Relaxed structures: Pd(001) on MgO(001) (rock salt structure)

The metal film is strained to fit the substrate, and the learned potential PET-MAD placed it. DFT then relaxed the substrate's upper half and the film's two nearest planes, with the rest of the film rigid.

The substrate's slab alone (32 Mg and 32 O atoms), relaxed in r2SCAN+rVV10:
64
Lattice="5.9329 5.9329 0 -5.9329 5.9329 0 0 0 25.6818" pbc="T T F"
Mg 0 0 5.54
O -1.483 1.483 5.5
O 1.483 1.483 5.5
Mg -2.967 2.966 5.54
Mg 0 2.966 5.54
Mg 2.967 2.966 5.54
O -4.45 4.45 5.5
O -1.483 4.45 5.5
O 1.483 4.45 5.5
O 4.45 4.45 5.5
Mg -2.966 5.933 5.54
Mg 0 5.933 5.54
Mg 2.966 5.933 5.54
O -1.483 7.416 5.5
O 1.483 7.416 5.5
Mg 0 8.899 5.54
O 0 0 7.622
Mg -1.483 1.483 7.622
Mg 1.483 1.483 7.622
O -2.966 2.966 7.622
O 0 2.966 7.622
O 2.966 2.966 7.622
Mg -4.45 4.45 7.622
Mg -1.483 4.45 7.622
Mg 1.483 4.45 7.622
Mg 4.45 4.45 7.622
O -2.966 5.933 7.622
O 0 5.933 7.622
O 2.966 5.933 7.622
Mg -1.483 7.416 7.622
Mg 1.483 7.416 7.622
O 0 8.899 7.622
Mg 0 0 9.72
O -1.483 1.483 9.72
O 1.483 1.483 9.72
Mg -2.966 2.966 9.72
Mg 0 2.966 9.72
Mg 2.966 2.966 9.72
O -4.45 4.45 9.72
O -1.483 4.45 9.72
O 1.483 4.45 9.72
O 4.45 4.45 9.72
Mg -2.966 5.933 9.72
Mg 0 5.933 9.72
Mg 2.966 5.933 9.72
O -1.483 7.416 9.72
O 1.483 7.416 9.72
Mg 0 8.899 9.72
O 0 0 11.841
Mg -1.483 1.483 11.801
Mg 1.483 1.483 11.801
O -2.967 2.966 11.841
O 0 2.966 11.841
O 2.966 2.967 11.841
Mg -4.45 4.45 11.801
Mg -1.483 4.45 11.801
Mg 1.483 4.45 11.801
Mg 4.45 4.45 11.801
O -2.967 5.933 11.841
O 0 5.933 11.841
O 2.966 5.933 11.841
Mg -1.483 7.416 11.801
Mg 1.483 7.416 11.801
O 0 8.899 11.841

The strained film alone (36 Pd atoms), relaxed in r2SCAN+rVV10:
36
Lattice="5.9329 5.9329 0 -5.9329 5.9329 0 0 0 25.6818" pbc="T T F"
Pd 1.307 1.414 14.247
Pd -0.671 3.392 14.247
Pd 3.285 3.392 14.247
Pd -2.648 5.369 14.247
Pd 1.307 5.369 14.247
Pd 5.262 5.369 14.247
Pd -0.671 7.347 14.247
Pd 3.285 7.347 14.247
Pd 1.307 9.325 14.247
Pd -0.67 1.415 16.113
Pd -2.648 3.392 16.113
Pd 1.308 3.392 16.113
Pd -4.625 5.37 16.113
Pd -0.67 5.37 16.113
Pd 3.285 5.37 16.113
Pd -2.648 7.347 16.113
Pd 1.308 7.348 16.113
Pd -0.67 9.325 16.113
Pd 1.309 1.416 17.985
Pd -0.668 3.394 17.985
Pd 3.287 3.394 17.985
Pd -2.646 5.371 17.985
Pd 1.309 5.371 17.985
Pd 5.265 5.371 17.985
Pd -0.668 7.349 17.985
Pd 3.287 7.349 17.985
Pd 1.309 9.326 17.985
Pd -0.668 1.416 19.931
Pd -2.646 3.393 19.931
Pd 1.309 3.393 19.931
Pd -4.624 5.371 19.931
Pd -0.668 5.371 19.931
Pd 3.287 5.371 19.931
Pd -2.646 7.349 19.931
Pd 1.309 7.349 19.931
Pd -0.668 9.326 19.931
